Relaxed structures: P4/mmm BaNb4O6(001) on Fm-3m Cu(111)

3 cells of BaNb4O6(001) on 10 of Cu(111), with [100] along [1-21]; the film is strained by +4.6% and +0.6% in the plane and −1.7% along its normal. The learned potential PET-MAD placed the film on the substrate, for up to three pairs of terminations. DFT then relaxed up to 6 Å on each side of the interface, with the rest of the substrate held and the rest of the film rigid, and the same atoms of each slab alone.

The interface (6 Ba, 60 Cu, 24 Nb and 36 O atoms), relaxed in r2SCAN+rVV10:
126
Lattice="0 4.3716 0 -12.6197 0 0 0 0 40.32" pbc="T T F"
Cu -11.357 0.724 6.856
Cu -8.833 0.724 6.856
Cu -6.309 0.724 6.856
Cu -3.785 0.724 6.856
Cu -1.261 0.724 6.856
Cu -10.095 2.909 6.856
Cu -7.571 2.909 6.856
Cu -5.047 2.909 6.856
Cu -2.523 2.909 6.856
Cu 0.001 2.909 6.856
Cu -10.096 1.452 8.883
Cu -7.572 1.452 8.883
Cu -5.048 1.452 8.883
Cu -2.524 1.452 8.883
Cu 0 1.452 8.883
Cu -11.358 3.638 8.883
Cu -8.834 3.638 8.883
Cu -6.31 3.638 8.883
Cu -3.786 3.638 8.883
Cu -1.262 3.638 8.883
Cu -12.615 0.002 10.916
Cu -10.091 0.002 10.916
Cu -7.567 0.002 10.916
Cu -5.043 0.002 10.916
Cu -2.519 0.002 10.916
Cu -11.353 2.188 10.916
Cu -8.829 2.188 10.916
Cu -6.305 2.188 10.916
Cu -3.781 2.188 10.916
Cu -1.257 2.188 10.916
Cu -2.517 2.932 12.945
Cu -11.361 0.721 12.99
Cu -8.828 0.747 12.955
Cu -6.298 0.721 12.989
Cu -3.79 0.736 12.969
Cu -1.245 0.733 12.972
Cu -12.608 2.899 12.963
Cu -10.103 2.924 12.95
Cu -7.554 2.922 12.951
Cu -5.05 2.902 12.961
Cu -8.827 3.641 14.939
Cu -10.099 1.471 14.989
Cu -7.556 1.469 14.995
Cu -2.517 1.477 14.956
Cu -11.381 3.596 15.037
Cu -6.278 3.596 15.039
Cu -3.803 3.621 14.971
Cu -1.23 3.617 14.979
Cu -12.604 1.431 15.092
Cu -5.053 1.435 15.079
Cu -10.091 0.001 16.917
Cu -2.517 0.006 16.864
Cu -7.566 4.37 16.93
Cu -8.827 2.195 16.979
Cu -3.758 2.188 17.045
Cu -1.283 2.188 17.064
Cu -5.01 4.356 17.118
Cu -0.023 4.355 17.142
Cu -11.32 2.181 17.224
Cu -6.329 2.18 17.23
O -10.909 2.18 19.439
O -6.662 2.178 19.44
O -2.469 2.18 19.448
Nb -10.869 4.365 19.441
Nb -6.694 4.371 19.443
O -4.583 4.363 19.429
Nb -2.474 4.367 19.424
O -0.362 4.363 19.423
O -8.782 4.364 19.473
Nb -10.885 2.179 21.478
O -8.783 2.18 21.521
Nb -6.679 2.178 21.479
O -4.575 2.18 21.511
Nb -2.472 2.179 21.472
O -0.369 2.18 21.51
Nb -8.782 4.368 21.499
Nb -4.575 4.367 21.472
Nb -0.369 4.367 21.47
Nb -10.89 4.367 23.479
Nb -6.675 4.367 23.48
Nb -2.472 4.366 23.476
O -10.892 2.18 23.59
O -6.673 2.181 23.591
O -2.472 2.18 23.591
O -8.783 4.366 23.605
O -4.574 4.366 23.583
O -0.37 4.366 23.581
Ba -8.782 2.181 25.521
Ba -4.576 2.181 25.521
Ba -0.369 2.181 25.521
O -10.885 4.367 25.522
O -6.679 4.367 25.522
O -2.472 4.367 25.522
O -10.884 2.181 27.463
O -6.678 2.181 27.463
O -2.471 2.181 27.463
O -8.783 4.365 27.453
O -4.576 4.365 27.453
O -0.37 4.365 27.453
Nb -10.886 4.367 27.57
Nb -6.679 4.367 27.57
Nb -2.473 4.367 27.57
Nb -10.885 2.178 29.54
Nb -6.678 2.178 29.54
Nb -2.472 2.178 29.54
Nb -8.779 4.369 29.542
Nb -4.573 4.369 29.542
Nb -0.366 4.369 29.542
O -8.784 2.179 29.568
O -4.577 2.179 29.568
O -0.371 2.179 29.568
Nb -10.886 4.369 31.548
Nb -6.679 4.369 31.548
Nb -2.473 4.369 31.548
O -10.885 2.181 31.656
O -6.678 2.181 31.656
O -2.472 2.181 31.656
O -8.785 4.368 31.659
O -4.578 4.368 31.659
O -0.371 4.368 31.659
Ba -8.782 2.182 33.393
Ba -4.575 2.182 33.393
Ba -0.368 2.182 33.393
O -10.894 4.369 33.546
O -6.688 4.369 33.546
O -2.481 4.369 33.546

The strained slab of P4/mmm BaNb4O6(001) alone (6 Ba, 24 Nb and 36 O atoms), relaxed in r2SCAN+rVV10:
66
Lattice="0 4.3716 0 -12.6197 0 0 0 0 28" pbc="T T F"
O -8.781 4.364 6.939
O -4.575 4.364 6.939
O -0.368 4.364 6.939
O -10.884 2.17 6.963
O -6.677 2.171 6.963
O -2.471 2.169 6.963
Nb -10.884 0.011 7.068
Nb -6.677 0.01 7.068
Nb -2.471 0.015 7.068
Nb -10.884 2.169 8.983
O -8.78 2.18 9.044
Nb -6.678 2.17 8.983
O -4.574 2.18 9.044
Nb -2.471 2.169 8.983
O -0.367 2.18 9.044
Nb -8.782 4.368 8.984
Nb -4.576 4.368 8.984
Nb -0.369 4.369 8.984
Nb -10.885 4.369 11.003
Nb -6.678 4.369 11.003
Nb -2.471 4.37 11.003
O -10.884 2.183 11.111
O -6.678 2.182 11.111
O -2.471 2.182 11.111
O -8.781 4.364 11.105
O -4.574 4.363 11.105
O -0.368 4.363 11.105
O -10.886 0 13.032
O -6.679 0 13.032
O -2.473 0 13.032
Ba -8.783 2.185 13.03
Ba -4.576 2.185 13.03
Ba -0.37 2.185 13.03
O -10.884 2.185 14.973
O -6.678 2.185 14.973
O -2.471 2.185 14.973
O -8.783 4.37 14.963
O -4.577 4.37 14.963
O -0.37 4.37 14.963
Nb -10.886 0 15.079
Nb -6.68 0 15.079
Nb -2.473 0 15.079
Nb -10.885 2.182 17.049
Nb -6.679 2.182 17.049
Nb -2.472 2.182 17.049
Nb -8.78 0.002 17.051
Nb -4.573 0.002 17.051
Nb -0.367 0.002 17.051
O -8.784 2.183 17.077
O -4.578 2.183 17.077
O -0.371 2.183 17.077
Nb -10.886 0.002 19.057
Nb -6.679 0.002 19.057
Nb -2.473 0.002 19.057
O -8.785 0 19.168
O -4.579 0 19.168
O -0.372 0 19.168
O -10.885 2.186 19.165
O -6.679 2.186 19.165
O -2.472 2.186 19.165
Ba -8.782 2.187 20.902
Ba -4.576 2.187 20.902
Ba -0.369 2.187 20.902
O -10.895 0.002 21.055
O -6.688 0.002 21.055
O -2.482 0.002 21.055

The interface (6 Ba, 60 Cu, 24 Nb and 36 O atoms), relaxed in r2SCAN+rVV10:
126
Lattice="0 4.3716 0 -12.6197 0 0 0 0 40.32" pbc="T T F"
Cu -11.357 0.724 6.511
Cu -8.833 0.724 6.511
Cu -6.309 0.724 6.511
Cu -3.785 0.724 6.511
Cu -1.261 0.724 6.511
Cu -10.095 2.909 6.511
Cu -7.571 2.909 6.511
Cu -5.047 2.909 6.511
Cu -2.523 2.909 6.511
Cu 0.001 2.909 6.511
Cu -10.096 1.452 8.539
Cu -7.572 1.452 8.539
Cu -5.048 1.452 8.539
Cu -2.524 1.452 8.539
Cu 0 1.452 8.539
Cu -11.358 3.638 8.539
Cu -8.834 3.638 8.539
Cu -6.31 3.638 8.539
Cu -3.786 3.638 8.539
Cu -1.262 3.638 8.539
Cu -12.615 0.002 10.572
Cu -10.091 0.002 10.572
Cu -7.567 0.002 10.572
Cu -5.043 0.002 10.572
Cu -2.519 0.002 10.572
Cu -11.353 2.188 10.572
Cu -8.829 2.188 10.572
Cu -6.305 2.188 10.572
Cu -3.781 2.188 10.572
Cu -1.257 2.188 10.572
Cu -11.352 0.727 12.609
Cu -8.829 0.727 12.611
Cu -6.304 0.727 12.61
Cu -3.781 0.727 12.61
Cu -1.257 0.728 12.611
Cu -12.616 2.916 12.621
Cu -10.089 2.916 12.621
Cu -7.568 2.913 12.621
Cu -5.043 2.917 12.621
Cu -2.518 2.914 12.621
Cu -12.608 1.447 14.644
Cu -10.096 1.447 14.643
Cu -7.563 1.439 14.649
Cu -5.042 1.45 14.641
Cu -2.522 1.439 14.649
Cu -11.352 3.643 14.664
Cu -6.312 3.645 14.666
Cu -3.773 3.645 14.665
Cu -8.823 3.651 14.668
Cu -1.262 3.651 14.668
Cu -8.827 2.17 16.632
Cu -1.258 2.17 16.631
Cu -11.352 2.17 16.678
Cu -6.306 2.17 16.658
Cu -3.778 2.17 16.659
Cu -12.616 4.36 16.719
Cu -10.089 4.36 16.717
Cu -5.042 4.36 16.69
Cu -7.564 4.359 16.777
Cu -2.521 4.359 16.775
Ba -9.267 2.195 19.75
Ba -5.054 2.195 19.746
Ba -0.845 2.198 19.75
O -11.365 4.362 19.819
O -7.168 4.37 19.812
O -2.942 4.366 19.813
Nb -11.365 0.007 21.726
O -9.263 0.007 21.694
Nb -7.159 0.007 21.719
O -5.055 0.007 21.689
Nb -2.951 0.006 21.72
O -0.848 0.007 21.694
O -11.365 2.186 21.686
O -7.158 2.189 21.683
O -2.953 2.188 21.684
Nb -9.261 0.006 23.796
Nb -5.055 0.006 23.795
Nb -0.85 0.005 23.796
Nb -11.365 2.198 23.791
O -9.262 2.192 23.775
Nb -7.158 2.197 23.789
O -5.055 2.192 23.774
Nb -2.952 2.197 23.789
O -0.849 2.192 23.775
Nb -11.365 0.006 25.771
Nb -7.158 0.006 25.771
Nb -2.951 0.006 25.771
O -9.261 0.005 25.888
O -5.054 0.005 25.888
O -0.848 0.005 25.888
O -11.368 2.193 25.876
O -7.161 2.193 25.876
O -2.955 2.193 25.876
O -11.365 0.006 27.82
O -7.159 0.006 27.82
O -2.952 0.006 27.82
Ba -9.262 2.192 27.819
Ba -5.056 2.192 27.819
Ba -0.849 2.192 27.819
O -11.364 2.19 29.732
O -7.157 2.19 29.732
O -2.951 2.19 29.732
O -9.262 4.371 29.735
O -5.056 4.371 29.735
O -0.849 4.371 29.735
Nb -11.364 0.006 29.842
Nb -7.157 0.006 29.842
Nb -2.951 0.006 29.842
O -9.262 2.188 31.782
O -5.055 2.188 31.782
O -0.849 2.188 31.782
Nb -9.261 0.005 31.858
Nb -5.055 0.005 31.858
Nb -0.848 0.005 31.858
Nb -11.362 2.178 31.863
Nb -7.156 2.178 31.863
Nb -2.949 2.178 31.863
Nb -11.359 0.016 33.765
Nb -7.152 0.016 33.765
Nb -2.946 0.016 33.765
O -9.263 0 33.906
O -5.056 0 33.906
O -0.85 0 33.906
O -11.366 2.183 33.886
O -7.159 2.183 33.886
O -2.952 2.183 33.886

The strained slab of P4/mmm BaNb4O6(001) alone (6 Ba, 24 Nb and 36 O atoms), relaxed in r2SCAN+rVV10:
66
Lattice="0 4.3716 0 -12.6197 0 0 0 0 28" pbc="T T F"
O -11.362 0.03 6.921
O -7.155 0.031 6.921
O -2.95 0.028 6.921
Ba -9.26 2.194 7.103
Ba -5.054 2.195 7.103
Ba -0.846 2.192 7.103
O -9.259 0.014 8.833
O -5.053 0.014 8.833
O -0.846 0.014 8.833
O -11.363 2.202 8.827
O -7.157 2.202 8.827
O -2.95 2.201 8.827
Nb -11.362 0.017 8.92
Nb -7.156 0.017 8.92
Nb -2.95 0.016 8.919
Nb -9.26 0.016 10.948
Nb -5.053 0.016 10.948
Nb -0.847 0.016 10.948
Nb -11.362 2.196 10.947
O -9.26 2.197 10.924
Nb -7.155 2.194 10.947
O -5.053 2.197 10.924
Nb -2.949 2.196 10.947
O -0.847 2.197 10.924
Nb -11.362 0.013 12.922
Nb -7.156 0.013 12.922
Nb -2.949 0.013 12.922
O -9.258 0.012 13.039
O -5.052 0.012 13.039
O -0.845 0.012 13.039
O -11.366 2.2 13.027
O -7.159 2.2 13.027
O -2.952 2.2 13.027
O -11.363 0.013 14.971
O -7.156 0.013 14.971
O -2.95 0.013 14.971
Ba -9.26 2.199 14.97
Ba -5.053 2.199 14.97
Ba -0.847 2.199 14.97
O -9.26 0.006 16.886
O -5.053 0.006 16.886
O -0.847 0.006 16.886
O -11.361 2.196 16.883
O -7.155 2.196 16.883
O -2.948 2.196 16.883
Nb -11.362 0.013 16.993
Nb -7.155 0.013 16.993
Nb -2.949 0.013 16.993
O -9.259 2.195 18.933
O -5.053 2.195 18.933
O -0.846 2.195 18.933
Nb -9.259 0.011 19.009
Nb -5.052 0.011 19.009
Nb -0.846 0.011 19.009
Nb -11.36 2.185 19.014
Nb -7.153 2.185 19.014
Nb -2.947 2.185 19.014
Nb -11.357 0.023 20.916
Nb -7.15 0.023 20.916
Nb -2.943 0.023 20.916
O -11.363 2.189 21.037
O -7.157 2.189 21.037
O -2.95 2.189 21.037
O -9.26 0.007 21.057
O -5.054 0.007 21.057
O -0.847 0.007 21.057
